Relaxed surfaces of Hg4CdS5 (P3m1)

Miller indices refer to the conventional cell with roughly a = 4.2 Å, c = 34.5 Å. A slab's termination, or an adsorbate's site, needn't be the most stable one. Unless it was free, the lattice is the bulk crystal's, which may come from another functional.

A (11-20) slab (8 Cd, 32 Hg and 40 S atoms), relaxed in RPBE with the first 40 atoms held:
80
Lattice="7.4313 0 0 0 34.988 0 0 0 20.8157" pbc="T T F"
Hg 3.716 -0.003 9.335
S 6.193 0.867 9.335
Cd 6.193 3.486 9.335
S 3.716 4.304 9.335
Hg 3.716 6.941 9.335
S 6.193 7.817 9.335
Cd 6.193 10.435 9.335
S 3.716 11.255 9.335
Hg 3.716 13.894 9.335
S 6.193 14.772 9.335
Hg 6.193 17.414 9.335
S 3.716 18.287 9.335
Hg 3.716 20.929 9.335
S 6.193 21.802 9.335
Hg 6.193 24.445 9.335
S 3.716 25.317 9.335
Hg 3.716 27.96 9.335
S 6.193 28.831 9.335
Hg 6.193 31.475 9.335
S 3.716 32.344 9.335
Hg 0 -0.003 11.48
S 2.477 0.867 11.48
Cd 2.477 3.486 11.48
S 0 4.304 11.48
Hg 0 6.941 11.48
S 2.477 7.817 11.48
Cd 2.477 10.435 11.48
S 0 11.255 11.48
Hg 0 13.894 11.48
S 2.477 14.772 11.48
Hg 2.477 17.414 11.48
S 0 18.287 11.48
Hg 0 20.929 11.48
S 2.477 21.802 11.48
Hg 2.477 24.445 11.48
S 0 25.317 11.48
Hg 0 27.96 11.48
S 2.477 28.831 11.48
Hg 2.477 31.475 11.48
S 0 32.344 11.48
S 2.597 0.843 7.107
S 7.305 4.269 7.143
S 2.595 7.792 7.11
S 7.312 11.228 7.147
S 2.597 14.765 7.125
S 7.305 18.282 7.121
S 2.601 21.796 7.121
S 7.306 25.307 7.119
S 2.598 28.823 7.121
S 7.3 32.329 7.117
Hg 0.466 6.626 7.624
Hg 0.464 13.587 7.646
Hg 0.457 34.689 7.634
Cd 2.074 3.206 7.688
Cd 2.074 10.156 7.691
Hg 2.014 17.128 7.658
Hg 0.458 20.644 7.653
Hg 2.02 24.159 7.655
Hg 0.455 27.669 7.654
Hg 2.019 31.186 7.656
Cd 5.79 3.206 13.127
Cd 5.79 10.156 13.125
Hg 4.182 6.626 13.192
Hg 4.18 13.587 13.17
Hg 5.73 17.128 13.158
Hg 4.174 20.644 13.163
Hg 5.736 24.159 13.161
Hg 4.171 27.669 13.161
Hg 5.735 31.186 13.159
Hg 4.173 34.689 13.182
S 6.312 0.843 13.709
S 3.589 4.269 13.673
S 6.311 7.792 13.706
S 3.596 11.228 13.668
S 6.312 14.765 13.691
S 3.589 18.282 13.695
S 6.317 21.796 13.695
S 3.591 25.307 13.697
S 6.313 28.823 13.695
S 3.585 32.329 13.699

A (11-20) slab (8 Cd, 32 Hg and 40 S atoms), relaxed in RPBE with the first 40 atoms held:
80
Lattice="7.4313 0 0 0 34.988 0 0 0 20.8157" pbc="T T F"
S 2.597 0.843 5.857
S 7.305 4.269 5.893
S 2.595 7.792 5.86
S 7.312 11.228 5.897
S 2.597 14.765 5.875
S 7.305 18.282 5.871
S 2.601 21.796 5.871
S 7.306 25.307 5.869
S 2.598 28.823 5.871
S 7.3 32.329 5.867
Cd 2.074 3.206 6.438
Hg 0.466 6.626 6.374
Cd 2.074 10.156 6.441
Hg 0.464 13.587 6.396
Hg 2.014 17.128 6.408
Hg 0.458 20.644 6.403
Hg 2.02 24.159 6.405
Hg 0.455 27.669 6.404
Hg 2.019 31.186 6.406
Hg 0.457 34.689 6.384
Hg 3.716 -0.003 8.085
S 6.193 0.867 8.085
Cd 6.193 3.486 8.085
S 3.716 4.304 8.085
Hg 3.716 6.941 8.085
S 6.193 7.817 8.085
Cd 6.193 10.435 8.085
S 3.716 11.255 8.085
Hg 3.716 13.894 8.085
S 6.193 14.772 8.085
Hg 6.193 17.414 8.085
S 3.716 18.287 8.085
Hg 3.716 20.929 8.085
S 6.193 21.802 8.085
Hg 6.193 24.445 8.085
S 3.716 25.317 8.085
Hg 3.716 27.96 8.085
S 6.193 28.831 8.085
Hg 6.193 31.475 8.085
S 3.716 32.344 8.085
S 7.412 4.361 10.224
S 7.419 11.313 10.222
Hg 7.424 0.067 10.313
S 2.511 0.873 10.269
Cd 2.455 3.507 10.282
Hg 0.035 7.092 10.297
S 2.548 7.819 10.284
Cd 2.461 10.446 10.289
Hg 0.048 14.051 10.289
S 2.547 14.802 10.272
Hg 2.452 17.504 10.296
S 7.378 18.309 10.269
Hg 0.015 21.009 10.303
S 2.516 21.83 10.26
Hg 2.459 24.533 10.303
S 7.388 25.348 10.262
Hg 0.016 28.056 10.303
S 2.521 28.86 10.264
Hg 2.455 31.565 10.291
S 7.376 32.363 10.27
Cd 5.819 3.244 11.872
Cd 5.813 10.212 11.869
Hg 4.162 20.68 11.948
Hg 5.749 24.187 11.944
Hg 4.247 6.61 12.022
Hg 4.201 13.591 11.967
Hg 5.712 17.156 11.959
Hg 4.163 27.696 11.951
Hg 5.72 31.211 11.961
Hg 4.179 34.717 11.986
S 6.313 0.883 12.521
S 3.602 4.273 12.462
S 6.33 7.85 12.513
S 3.606 11.239 12.461
S 6.32 14.798 12.498
S 3.577 18.318 12.507
S 6.313 21.821 12.505
S 3.596 25.332 12.506
S 6.31 28.851 12.508
S 3.571 32.361 12.51

A (11-20) slab with N added as an adsorbate (8 Cd, 32 Hg, 1 N and 40 S atoms), relaxed in RPBE with the first 40 atoms held:
81
Lattice="7.4313 0 0 0 34.988 0 0 0 20.8157" pbc="T T F"
S 2.597 0.843 5.857
S 7.305 4.269 5.893
S 2.595 7.792 5.86
S 7.312 11.228 5.897
S 2.597 14.765 5.875
S 7.305 18.282 5.871
S 2.601 21.796 5.871
S 7.306 25.307 5.869
S 2.598 28.823 5.871
S 7.3 32.329 5.867
Cd 2.074 3.206 6.438
Hg 0.466 6.626 6.374
Cd 2.074 10.156 6.441
Hg 0.464 13.587 6.396
Hg 2.014 17.128 6.408
Hg 0.458 20.644 6.403
Hg 2.02 24.159 6.405
Hg 0.455 27.669 6.404
Hg 2.019 31.186 6.406
Hg 0.457 34.689 6.384
Hg 3.716 -0.003 8.085
S 6.193 0.867 8.085
Cd 6.193 3.486 8.085
S 3.716 4.304 8.085
Hg 3.716 6.941 8.085
S 6.193 7.817 8.085
Cd 6.193 10.435 8.085
S 3.716 11.255 8.085
Hg 3.716 13.894 8.085
S 6.193 14.772 8.085
Hg 6.193 17.414 8.085
S 3.716 18.287 8.085
Hg 3.716 20.929 8.085
S 6.193 21.802 8.085
Hg 6.193 24.445 8.085
S 3.716 25.317 8.085
Hg 3.716 27.96 8.085
S 6.193 28.831 8.085
Hg 6.193 31.475 8.085
S 3.716 32.344 8.085
Hg 2.188 24.444 9.992
Hg 0.307 27.877 9.974
Hg 2.172 31.377 9.978
Hg 0.281 34.876 10.088
Cd 2.41 3.384 10.202
Hg 0.137 7.003 10.202
S 0.019 11.129 10.23
S 2.442 14.858 10.219
S 7.376 18.548 10.246
Hg 0.228 21.284 10.16
S 2.639 0.822 10.306
S 7.375 4.276 10.27
S 2.615 7.657 10.325
Cd 2.499 10.201 10.264
Hg 0.05 13.745 10.277
S 2.663 21.878 10.314
S 7.28 25.325 10.314
S 2.615 28.824 10.317
S 7.291 32.314 10.299
Hg 3.16 17.917 10.449
Hg 3.732 13.388 11.722
N 6.708 18.289 11.702
Cd 5.774 2.958 11.83
Cd 5.779 10.094 11.891
Hg 6.362 16.307 12.211
Hg 4.647 6.259 12.311
S 6.621 0.737 12.532
S 3.615 4.105 12.456
S 6.483 7.786 12.533
S 3.56 11.043 12.483
Hg 4.826 34.183 12.46
S 6.178 14.013 12.601
Hg 4.953 23.456 12.617
Hg 4.844 27.016 12.591
Hg 4.991 30.586 12.566
S 3.355 32.302 12.615
S 6.494 21.655 12.725
S 3.328 25.182 12.673
S 6.48 28.726 12.661
S 3.258 18.128 12.834
Hg 4.871 19.877 12.755

A (11-20) slab with O added as an adsorbate (8 Cd, 32 Hg, 1 O and 40 S atoms), relaxed in RPBE with the first 40 atoms held:
81
Lattice="7.4313 0 0 0 34.988 0 0 0 20.8157" pbc="T T F"
S 2.597 0.843 5.857
S 7.305 4.269 5.893
S 2.595 7.792 5.86
S 7.312 11.228 5.897
S 2.597 14.765 5.875
S 7.305 18.282 5.871
S 2.601 21.796 5.871
S 7.306 25.307 5.869
S 2.598 28.823 5.871
S 7.3 32.329 5.867
Cd 2.074 3.206 6.438
Hg 0.466 6.626 6.374
Cd 2.074 10.156 6.441
Hg 0.464 13.587 6.396
Hg 2.014 17.128 6.408
Hg 0.458 20.644 6.403
Hg 2.02 24.159 6.405
Hg 0.455 27.669 6.404
Hg 2.019 31.186 6.406
Hg 0.457 34.689 6.384
Hg 3.716 -0.003 8.085
S 6.193 0.867 8.085
Cd 6.193 3.486 8.085
S 3.716 4.304 8.085
Hg 3.716 6.941 8.085
S 6.193 7.817 8.085
Cd 6.193 10.435 8.085
S 3.716 11.255 8.085
Hg 3.716 13.894 8.085
S 6.193 14.772 8.085
Hg 6.193 17.414 8.085
S 3.716 18.287 8.085
Hg 3.716 20.929 8.085
S 6.193 21.802 8.085
Hg 6.193 24.445 8.085
S 3.716 25.317 8.085
Hg 3.716 27.96 8.085
S 6.193 28.831 8.085
Hg 6.193 31.475 8.085
S 3.716 32.344 8.085
Hg 2.164 17.663 10.041
Hg 0.286 20.896 9.994
Hg 2.158 24.358 9.967
Hg 0.317 27.863 9.97
Hg 2.174 31.376 9.98
Hg 0.252 34.86 10.094
Cd 2.431 3.308 10.214
Hg 0.052 6.839 10.242
Hg 0.042 13.984 10.229
S 2.474 14.926 10.247
S 2.63 0.768 10.308
S 7.388 4.217 10.263
S 2.548 7.751 10.309
Cd 2.493 10.357 10.262
S 0.001 11.236 10.273
S 7.205 18.351 10.336
S 2.614 21.81 10.314
S 7.286 25.321 10.316
S 2.619 28.828 10.319
S 7.285 32.305 10.31
O 3.219 14.626 11.599
Cd 5.948 9.831 11.811
Cd 5.726 3.008 11.882
Hg 4.235 6.427 11.987
S 3.553 4.114 12.43
S 6.602 0.777 12.529
S 6.399 7.533 12.534
Hg 4.821 34.202 12.468
S 3.707 10.806 12.559
Hg 4.868 12.865 12.649
Hg 4.886 19.925 12.586
Hg 5.004 23.457 12.616
Hg 4.86 27.012 12.592
Hg 5.004 30.593 12.569
S 3.366 32.309 12.623
Hg 4.939 16.382 12.652
S 3.326 18.135 12.655
S 6.526 21.632 12.695
S 3.364 25.162 12.675
S 6.488 28.729 12.662
S 6.518 14.598 12.825

A (11-20) slab with O added as an adsorbate (8 Cd, 32 Hg, 1 O and 40 S atoms), relaxed in RPBE with the first 40 atoms held:
81
Lattice="7.4313 0 0 0 34.988 0 0 0 20.8157" pbc="T T F"
S 2.597 0.843 5.857
S 7.305 4.269 5.893
S 2.595 7.792 5.86
S 7.312 11.228 5.897
S 2.597 14.765 5.875
S 7.305 18.282 5.871
S 2.601 21.796 5.871
S 7.306 25.307 5.869
S 2.598 28.823 5.871
S 7.3 32.329 5.867
Cd 2.074 3.206 6.438
Hg 0.466 6.626 6.374
Cd 2.074 10.156 6.441
Hg 0.464 13.587 6.396
Hg 2.014 17.128 6.408
Hg 0.458 20.644 6.403
Hg 2.02 24.159 6.405
Hg 0.455 27.669 6.404
Hg 2.019 31.186 6.406
Hg 0.457 34.689 6.384
Hg 3.716 -0.003 8.085
S 6.193 0.867 8.085
Cd 6.193 3.486 8.085
S 3.716 4.304 8.085
Hg 3.716 6.941 8.085
S 6.193 7.817 8.085
Cd 6.193 10.435 8.085
S 3.716 11.255 8.085
Hg 3.716 13.894 8.085
S 6.193 14.772 8.085
Hg 6.193 17.414 8.085
S 3.716 18.287 8.085
Hg 3.716 20.929 8.085
S 6.193 21.802 8.085
Hg 6.193 24.445 8.085
S 3.716 25.317 8.085
Hg 3.716 27.96 8.085
S 6.193 28.831 8.085
Hg 6.193 31.475 8.085
S 3.716 32.344 8.085
Hg 0.26 20.955 10.017
Hg 2.163 24.364 9.973
Hg 0.322 27.881 9.971
Hg 2.17 31.389 9.983
Hg 0.166 14.031 10.101
Hg 2.201 17.975 10.089
Hg 0.245 34.876 10.101
Cd 2.449 3.309 10.226
S 2.632 0.765 10.309
S 7.4 4.213 10.259
Hg 0.011 6.835 10.252
S 2.526 7.738 10.299
Cd 2.484 10.339 10.255
S 0.001 11.216 10.267
S 2.618 21.82 10.308
S 7.293 25.332 10.314
S 2.623 28.836 10.318
S 7.282 32.31 10.309
S 7.209 18.367 10.355
S 2.682 14.313 10.496
O 2.946 15.798 10.998
Cd 5.968 9.827 11.814
Cd 5.743 3.033 11.887
Hg 4.178 6.452 11.959
S 3.562 4.117 12.44
S 6.601 0.789 12.526
S 6.37 7.522 12.543
S 3.714 10.811 12.542
Hg 4.78 12.926 12.518
Hg 4.801 34.235 12.458
Hg 4.867 16.55 12.626
Hg 5.107 23.57 12.599
Hg 4.864 27.08 12.582
Hg 5.014 30.644 12.562
S 3.354 32.338 12.618
S 6.37 14.704 12.683
Hg 4.983 20.095 12.706
S 6.661 21.768 12.705
S 3.398 25.207 12.66
S 6.503 28.786 12.657
S 3.348 18.391 12.771

A (11-20) slab with C added as an adsorbate (1 C, 8 Cd, 32 Hg and 40 S atoms), relaxed in RPBE with the first 40 atoms held:
81
Lattice="7.4313 0 0 0 34.988 0 0 0 20.8157" pbc="T T F"
S 2.597 0.843 5.857
S 7.305 4.269 5.893
S 2.595 7.792 5.86
S 7.312 11.228 5.897
S 2.597 14.765 5.875
S 7.305 18.282 5.871
S 2.601 21.796 5.871
S 7.306 25.307 5.869
S 2.598 28.823 5.871
S 7.3 32.329 5.867
Cd 2.074 3.206 6.438
Hg 0.466 6.626 6.374
Cd 2.074 10.156 6.441
Hg 0.464 13.587 6.396
Hg 2.014 17.128 6.408
Hg 0.458 20.644 6.403
Hg 2.02 24.159 6.405
Hg 0.455 27.669 6.404
Hg 2.019 31.186 6.406
Hg 0.457 34.689 6.384
Hg 3.716 -0.003 8.085
S 6.193 0.867 8.085
Cd 6.193 3.486 8.085
S 3.716 4.304 8.085
Hg 3.716 6.941 8.085
S 6.193 7.817 8.085
Cd 6.193 10.435 8.085
S 3.716 11.255 8.085
Hg 3.716 13.894 8.085
S 6.193 14.772 8.085
Hg 6.193 17.414 8.085
S 3.716 18.287 8.085
Hg 3.716 20.929 8.085
S 6.193 21.802 8.085
Hg 6.193 24.445 8.085
S 3.716 25.317 8.085
Hg 3.716 27.96 8.085
S 6.193 28.831 8.085
Hg 6.193 31.475 8.085
S 3.716 32.344 8.085
Hg 2.21 24.48 10.008
Hg 0.299 27.891 9.979
Hg 2.173 31.393 9.98
Hg 0.275 34.881 10.092
Cd 2.417 3.384 10.205
Hg 0.133 7.01 10.203
S 0.019 11.128 10.224
S 2.45 14.869 10.225
Hg 0.206 21.487 10.223
S 2.639 0.818 10.308
S 7.382 4.276 10.266
S 2.614 7.653 10.323
Cd 2.491 10.196 10.259
Hg 0.067 13.753 10.319
S 7.075 18.713 10.307
S 2.673 21.886 10.318
S 7.281 25.325 10.31
S 2.614 28.822 10.318
S 7.285 32.309 10.302
Hg 3.287 17.986 10.468
Hg 3.736 13.38 11.718
Cd 5.787 2.966 11.828
Cd 5.777 10.098 11.887
C 6.698 18.284 11.853
Hg 4.655 6.256 12.315
Hg 6.329 16.271 12.283
Hg 4.803 34.204 12.447
S 6.616 0.737 12.531
S 3.623 4.102 12.459
S 6.486 7.79 12.534
S 3.55 11.032 12.475
S 6.181 13.944 12.615
Hg 4.785 27.061 12.57
S 6.454 28.739 12.642
Hg 4.984 30.614 12.55
S 3.337 32.319 12.605
Hg 4.954 23.543 12.666
S 3.275 25.217 12.671
S 3.365 18.223 12.835
Hg 5.126 19.888 12.846
S 6.59 21.837 12.806

A (11-20) slab with C added as an adsorbate (1 C, 8 Cd, 32 Hg and 40 S atoms), relaxed in RPBE with the first 40 atoms held:
81
Lattice="7.4313 0 0 0 34.988 0 0 0 20.8157" pbc="T T F"
S 2.597 0.843 5.857
S 7.305 4.269 5.893
S 2.595 7.792 5.86
S 7.312 11.228 5.897
S 2.597 14.765 5.875
S 7.305 18.282 5.871
S 2.601 21.796 5.871
S 7.306 25.307 5.869
S 2.598 28.823 5.871
S 7.3 32.329 5.867
Cd 2.074 3.206 6.438
Hg 0.466 6.626 6.374
Cd 2.074 10.156 6.441
Hg 0.464 13.587 6.396
Hg 2.014 17.128 6.408
Hg 0.458 20.644 6.403
Hg 2.02 24.159 6.405
Hg 0.455 27.669 6.404
Hg 2.019 31.186 6.406
Hg 0.457 34.689 6.384
Hg 3.716 -0.003 8.085
S 6.193 0.867 8.085
Cd 6.193 3.486 8.085
S 3.716 4.304 8.085
Hg 3.716 6.941 8.085
S 6.193 7.817 8.085
Cd 6.193 10.435 8.085
S 3.716 11.255 8.085
Hg 3.716 13.894 8.085
S 6.193 14.772 8.085
Hg 6.193 17.414 8.085
S 3.716 18.287 8.085
Hg 3.716 20.929 8.085
S 6.193 21.802 8.085
Hg 6.193 24.445 8.085
S 3.716 25.317 8.085
Hg 3.716 27.96 8.085
S 6.193 28.831 8.085
Hg 6.193 31.475 8.085
S 3.716 32.344 8.085
Cd 2.324 10.352 10.109
S 2.136 14.898 10.118
S 0.002 4.277 10.219
S 7.402 11.23 10.245
S 0.23 18.447 10.167
S 2.449 21.951 10.221
Hg 7.401 0.122 10.322
S 2.512 0.857 10.267
Cd 2.502 3.509 10.306
Hg 7.369 6.993 10.278
S 2.525 7.736 10.282
Hg 7.387 21.158 10.331
Hg 2.479 24.713 10.339
S 7.383 25.388 10.26
Hg 0 28.144 10.324
S 2.523 28.871 10.261
Hg 2.479 31.617 10.313
S 7.391 32.373 10.255
Hg 2.829 17.289 10.374
Hg 5.881 18.157 11.676
Hg 3.277 13.675 11.788
Cd 5.838 3.238 11.912
Hg 3.95 20.923 11.919
Hg 5.764 31.264 11.948
Hg 4.193 6.657 11.951
Hg 5.799 24.26 11.956
Hg 4.15 27.762 11.964
Hg 4.154 34.74 11.983
Cd 6.376 9.968 12.143
S 3.721 10.597 12.426
S 6.316 0.852 12.549
S 3.631 4.255 12.481
S 3.62 25.374 12.549
S 6.312 28.879 12.536
S 3.59 32.356 12.532
S 6.451 7.508 12.639
S 3.708 18.371 12.609
S 6.227 21.841 12.551
C 4.338 12.162 12.804
S 5.8 12.389 13.564
Hg 0.271 16.437 15.496

A (11-20) slab with C added as an adsorbate (1 C, 8 Cd, 32 Hg and 40 S atoms), relaxed in RPBE with the first 40 atoms held:
81
Lattice="7.4313 0 0 0 34.988 0 0 0 20.8157" pbc="T T F"
S 2.597 0.843 5.857
S 7.305 4.269 5.893
S 2.595 7.792 5.86
S 7.312 11.228 5.897
S 2.597 14.765 5.875
S 7.305 18.282 5.871
S 2.601 21.796 5.871
S 7.306 25.307 5.869
S 2.598 28.823 5.871
S 7.3 32.329 5.867
Cd 2.074 3.206 6.438
Hg 0.466 6.626 6.374
Cd 2.074 10.156 6.441
Hg 0.464 13.587 6.396
Hg 2.014 17.128 6.408
Hg 0.458 20.644 6.403
Hg 2.02 24.159 6.405
Hg 0.455 27.669 6.404
Hg 2.019 31.186 6.406
Hg 0.457 34.689 6.384
Hg 3.716 -0.003 8.085
S 6.193 0.867 8.085
Cd 6.193 3.486 8.085
S 3.716 4.304 8.085
Hg 3.716 6.941 8.085
S 6.193 7.817 8.085
Cd 6.193 10.435 8.085
S 3.716 11.255 8.085
Hg 3.716 13.894 8.085
S 6.193 14.772 8.085
Hg 6.193 17.414 8.085
S 3.716 18.287 8.085
Hg 3.716 20.929 8.085
S 6.193 21.802 8.085
Hg 6.193 24.445 8.085
S 3.716 25.317 8.085
Hg 3.716 27.96 8.085
S 6.193 28.831 8.085
Hg 6.193 31.475 8.085
S 3.716 32.344 8.085
Hg 0.21 34.588 9.847
Hg 2.098 31.068 9.888
Hg 0.316 21.543 10.037
Hg 2.245 24.633 10.08
S 2.402 0.974 10.23
S 0.014 11.196 10.228
S 2.471 14.821 10.218
Cd 2.431 3.641 10.271
S 7.371 4.368 10.25
Hg 7.405 7.125 10.317
S 2.527 7.776 10.28
Cd 2.521 10.408 10.31
Hg 0.041 13.862 10.279
S 7.419 18.339 10.27
S 7.258 25.228 10.318
S 2.534 28.691 10.283
Hg 2.519 17.754 10.355
S 2.723 21.834 10.352
S 7.339 32.244 10.393
Hg 7.427 27.96 10.491
Hg 3.979 13.603 11.819
Hg 6.255 16.753 11.755
Cd 5.821 10.205 11.93
Hg 4.197 6.644 12.01
Cd 5.965 3.357 12.112
Hg 3.899 0.571 12.17
S 3.62 4.262 12.456
S 3.611 11.199 12.489
S 6.27 14.45 12.548
Hg 4.969 19.966 12.492
S 6.276 28.89 12.512
S 6.319 7.818 12.556
S 3.834 17.894 12.55
S 6.521 21.773 12.601
Hg 4.969 23.583 12.555
Hg 4.736 27.15 12.579
S 3.274 25.232 12.665
S 6.744 1.43 13.571
C 5.416 0.333 13.688
S 5.291 34.079 14.732
Hg 0.78 30.85 16.306

A (11-20) slab (8 Cd, 32 Hg and 40 S atoms), relaxed in RPBE with the first 40 atoms held:
80
Lattice="7.4313 0 0 0 34.988 0 0 0 20.8157" pbc="T T F"
S 2.597 0.843 5.857
S 7.305 4.269 5.893
S 2.595 7.792 5.86
S 7.312 11.228 5.897
S 2.597 14.765 5.875
S 7.305 18.282 5.871
S 2.601 21.796 5.871
S 7.306 25.307 5.869
S 2.598 28.823 5.871
S 7.3 32.329 5.867
Cd 2.074 3.206 6.438
Hg 0.466 6.626 6.374
Cd 2.074 10.156 6.441
Hg 0.464 13.587 6.396
Hg 2.014 17.128 6.408
Hg 0.458 20.644 6.403
Hg 2.02 24.159 6.405
Hg 0.455 27.669 6.404
Hg 2.019 31.186 6.406
Hg 0.457 34.689 6.384
Hg 3.716 -0.003 8.085
S 6.193 0.867 8.085
Cd 6.193 3.486 8.085
S 3.716 4.304 8.085
Hg 3.716 6.941 8.085
S 6.193 7.817 8.085
Cd 6.193 10.435 8.085
S 3.716 11.255 8.085
Hg 3.716 13.894 8.085
S 6.193 14.772 8.085
Hg 6.193 17.414 8.085
S 3.716 18.287 8.085
Hg 3.716 20.929 8.085
S 6.193 21.802 8.085
Hg 6.193 24.445 8.085
S 3.716 25.317 8.085
Hg 3.716 27.96 8.085
S 6.193 28.831 8.085
Hg 6.193 31.475 8.085
S 3.716 32.344 8.085
Hg 2.189 24.409 9.981
Hg 0.304 27.875 9.975
Hg 2.174 31.378 9.981
Hg 0.278 34.878 10.091
Cd 2.408 3.387 10.205
Hg 0.156 7.044 10.204
S 2.466 14.875 10.202
S 0.005 18.395 10.205
Hg 0.179 21.281 10.152
S 2.638 0.823 10.307
S 7.381 4.302 10.266
S 2.624 7.731 10.33
Cd 2.525 10.293 10.294
S 0.007 11.159 10.255
Hg 0.099 13.726 10.262
S 2.617 21.829 10.331
S 7.287 25.311 10.316
S 2.614 28.816 10.318
S 7.291 32.309 10.302
Hg 2.893 17.791 10.394
Hg 6.654 16.655 11.631
Cd 5.784 2.98 11.822
Hg 3.988 13.64 11.773
Cd 5.743 10.133 11.925
Hg 4.634 6.29 12.294
S 3.622 4.127 12.447
Hg 4.818 34.189 12.447
S 6.61 0.747 12.523
S 6.463 7.827 12.525
S 3.603 11.258 12.452
S 6.28 14.512 12.565
Hg 4.947 23.403 12.614
Hg 4.857 26.991 12.594
Hg 4.999 30.579 12.558
S 3.362 32.295 12.607
Hg 4.809 19.812 12.689
S 6.456 21.56 12.686
S 3.349 25.148 12.68
S 6.482 28.712 12.656
S 3.364 17.97 12.787

A (11-20) slab with H added as an adsorbate (8 Cd, 1 H, 32 Hg and 40 S atoms), relaxed in RPBE with the first 40 atoms held:
81
Lattice="7.4313 0 0 0 34.988 0 0 0 20.8157" pbc="T T F"
S 2.597 0.843 5.857
S 7.305 4.269 5.893
S 2.595 7.792 5.86
S 7.312 11.228 5.897
S 2.597 14.765 5.875
S 7.305 18.282 5.871
S 2.601 21.796 5.871
S 7.306 25.307 5.869
S 2.598 28.823 5.871
S 7.3 32.329 5.867
Cd 2.074 3.206 6.438
Hg 0.466 6.626 6.374
Cd 2.074 10.156 6.441
Hg 0.464 13.587 6.396
Hg 2.014 17.128 6.408
Hg 0.458 20.644 6.403
Hg 2.02 24.159 6.405
Hg 0.455 27.669 6.404
Hg 2.019 31.186 6.406
Hg 0.457 34.689 6.384
Hg 3.716 -0.003 8.085
S 6.193 0.867 8.085
Cd 6.193 3.486 8.085
S 3.716 4.304 8.085
Hg 3.716 6.941 8.085
S 6.193 7.817 8.085
Cd 6.193 10.435 8.085
S 3.716 11.255 8.085
Hg 3.716 13.894 8.085
S 6.193 14.772 8.085
Hg 6.193 17.414 8.085
S 3.716 18.287 8.085
Hg 3.716 20.929 8.085
S 6.193 21.802 8.085
Hg 6.193 24.445 8.085
S 3.716 25.317 8.085
Hg 3.716 27.96 8.085
S 6.193 28.831 8.085
Hg 6.193 31.475 8.085
S 3.716 32.344 8.085
Hg 2.134 24.263 9.938
Hg 0.383 27.743 9.866
Hg 0.285 20.834 9.988
Hg 2.483 31.229 10.044
Hg 2.258 17.649 10.101
Hg 0.176 0.528 10.21
S 0.006 11.28 10.228
S 0.08 32.41 10.163
S 2.665 0.851 10.342
Cd 2.492 3.47 10.281
S 7.393 4.267 10.267
Hg 7.389 7.004 10.3
S 2.5 7.728 10.274
Cd 2.454 10.336 10.268
Hg 7.357 14.07 10.308
S 2.469 14.834 10.281
S 2.613 21.803 10.331
S 7.305 25.324 10.336
S 7.271 18.31 10.364
S 2.621 28.758 10.412
H 6.994 31.641 11.149
Hg 3.772 13.333 11.805
Cd 5.74 3.229 11.929
Cd 5.889 10.128 11.86
Hg 4.169 6.622 12.013
Hg 4.55 34.385 12.411
S 6.438 0.864 12.549
S 3.553 4.255 12.507
S 6.322 7.752 12.543
S 3.614 10.991 12.498
S 6.165 14.365 12.619
Hg 5.04 16.436 12.628
S 3.058 32.5 12.632
S 3.465 18.226 12.716
Hg 5.006 20.033 12.68
S 6.618 21.769 12.757
Hg 5.075 23.576 12.79
S 3.379 25.22 12.926
Hg 4.655 27.156 13.408
Hg 4.497 30.764 13.382
S 5.94 29.033 14.074

A (11-20) slab with H added as an adsorbate (8 Cd, 1 H, 32 Hg and 40 S atoms), relaxed in RPBE with the first 40 atoms held:
81
Lattice="7.4313 0 0 0 34.988 0 0 0 20.8157" pbc="T T F"
S 2.597 0.843 5.857
S 7.305 4.269 5.893
S 2.595 7.792 5.86
S 7.312 11.228 5.897
S 2.597 14.765 5.875
S 7.305 18.282 5.871
S 2.601 21.796 5.871
S 7.306 25.307 5.869
S 2.598 28.823 5.871
S 7.3 32.329 5.867
Cd 2.074 3.206 6.438
Hg 0.466 6.626 6.374
Cd 2.074 10.156 6.441
Hg 0.464 13.587 6.396
Hg 2.014 17.128 6.408
Hg 0.458 20.644 6.403
Hg 2.02 24.159 6.405
Hg 0.455 27.669 6.404
Hg 2.019 31.186 6.406
Hg 0.457 34.689 6.384
Hg 3.716 -0.003 8.085
S 6.193 0.867 8.085
Cd 6.193 3.486 8.085
S 3.716 4.304 8.085
Hg 3.716 6.941 8.085
S 6.193 7.817 8.085
Cd 6.193 10.435 8.085
S 3.716 11.255 8.085
Hg 3.716 13.894 8.085
S 6.193 14.772 8.085
Hg 6.193 17.414 8.085
S 3.716 18.287 8.085
Hg 3.716 20.929 8.085
S 6.193 21.802 8.085
Hg 6.193 24.445 8.085
S 3.716 25.317 8.085
Hg 3.716 27.96 8.085
S 6.193 28.831 8.085
Hg 6.193 31.475 8.085
S 3.716 32.344 8.085
Hg 0.315 27.791 9.948
Hg 0.285 20.825 9.974
Hg 2.144 24.28 9.953
Hg 2.252 17.653 10.094
S 2.437 0.959 10.236
S 0.009 11.288 10.225
S 0.174 32.431 10.181
Hg 7.338 0.249 10.341
Cd 2.473 3.61 10.307
S 7.387 4.329 10.252
Hg 7.382 7.048 10.308
S 2.508 7.74 10.278
Cd 2.46 10.345 10.269
Hg 7.355 14.07 10.305
S 2.468 14.839 10.276
S 2.602 21.792 10.323
S 7.292 25.309 10.314
Hg 2.664 31.269 10.325
S 7.264 18.305 10.367
S 2.648 28.713 10.393
Hg 5.807 32.132 11.705
Hg 3.767 13.341 11.803
Cd 5.814 3.253 11.944
Cd 5.894 10.159 11.872
Hg 4.187 6.662 12.027
Hg 3.907 34.906 11.995
Hg 4.571 27.113 12.45
S 6.21 28.859 12.395
S 3.598 4.287 12.511
S 3.611 11.003 12.504
S 6.206 0.846 12.579
S 6.34 7.788 12.563
S 6.172 14.361 12.619
Hg 5.039 16.428 12.626
S 3.619 32.391 12.608
S 3.446 18.201 12.714
Hg 4.963 20.026 12.684
Hg 4.939 23.542 12.703
S 3.22 25.183 12.733
S 6.539 21.791 12.779
H 7.005 28.332 13.358
